Relaxed structures: Al0.125Ga0.875As0.9375P0.0625/AlAs on GaAs(001)

Each layer is strained to the substrate's lattice, and an alloy is one quasirandom cell.

A superlattice of the two layers (Al27As47Ga21P), relaxed in r2SCAN:
96
Lattice="7.9917 0 0 0 7.9917 0 0 0 33.9242" pbc="T T T"
Ga 0 3.999 0.691
Ga 3.996 3.997 0.689
Ga 0 7.989 0.692
Ga 3.996 7.99 0.691
As 5.995 0.001 2.106
As 1.998 3.998 2.104
As 5.994 3.997 2.104
As 1.997 7.99 2.107
Ga 1.998 2 3.517
Al 5.997 2.001 3.514
Ga 1.994 5.992 3.522
Ga 5.998 5.993 3.518
As 3.999 1.998 4.924
As 7.99 1.997 4.928
As 0 5.996 4.949
As 3.997 5.994 4.928
Ga 3.995 0.001 6.341
Ga 3.995 3.995 6.337
Al 0.002 0.013 6.353
Ga 0.001 3.986 6.353
As 2.005 0.01 7.758
As 5.988 0.011 7.757
As 2.007 3.988 7.759
As 5.985 3.987 7.758
Ga 2.047 1.998 9.191
Ga 5.945 1.999 9.191
Ga 2.003 5.994 9.151
Ga 5.989 5.995 9.152
As 0 1.998 10.556
P 3.996 1.999 10.56
As 0.001 5.994 10.557
As 3.995 5.993 10.561
Ga 3.996 0.045 11.926
Ga 3.996 3.951 11.928
Ga 0 0.001 11.965
Ga 0 3.995 11.965
As 2.007 0.009 13.359
As 5.984 0.011 13.36
As 2.007 3.987 13.36
As 5.985 3.984 13.361
Ga 1.998 1.998 14.783
Al 5.993 1.998 14.783
Ga 2.009 5.994 14.764
Ga 5.982 5.994 14.76
As 3.999 1.998 16.2
As 7.989 1.998 16.197
As -0.001 5.993 16.175
As 3.996 5.994 16.197
Al 3.994 0 17.609
Al 0.001 4 17.601
Al 3.994 3.996 17.609
Al 0.001 7.987 17.601
As 1.995 3.999 19.023
As 5.996 3.997 19.021
As 1.995 7.988 19.023
As 5.996 7.989 19.022
Al 1.996 1.998 20.438
Al 5.995 1.998 20.438
Al 1.997 5.993 20.443
Al 5.994 5.993 20.442
As 0 1.997 21.858
As 3.996 1.997 21.855
As -0.001 5.993 21.86
As 3.996 5.993 21.859
Al 0 0 23.277
Al 3.996 0 23.275
Al 0 3.995 23.277
Al 3.996 3.995 23.275
As 1.998 0 24.694
As 5.993 0 24.694
As 1.998 3.995 24.694
As 5.993 3.995 24.694
Al 1.998 1.997 26.111
Al 5.993 1.997 26.111
Al 1.998 5.993 26.111
Al 5.993 5.993 26.111
As 0 1.998 27.529
As 3.996 1.998 27.529
As 0 5.993 27.528
As 3.996 5.993 27.529
Al 0 -0.001 28.946
Al 3.996 0 28.947
Al 0 3.996 28.947
Al 3.996 3.995 28.947
As 1.998 0 30.365
As 5.994 0 30.365
As 1.998 3.995 30.365
As 5.994 3.996 30.366
Al 1.995 1.998 31.782
Al 5.996 1.998 31.783
Al 1.998 5.994 31.782
Al 5.993 5.994 31.784
As 0 1.998 33.197
As 3.996 1.998 33.195
As 0.001 5.994 33.192
As 3.995 5.994 33.193
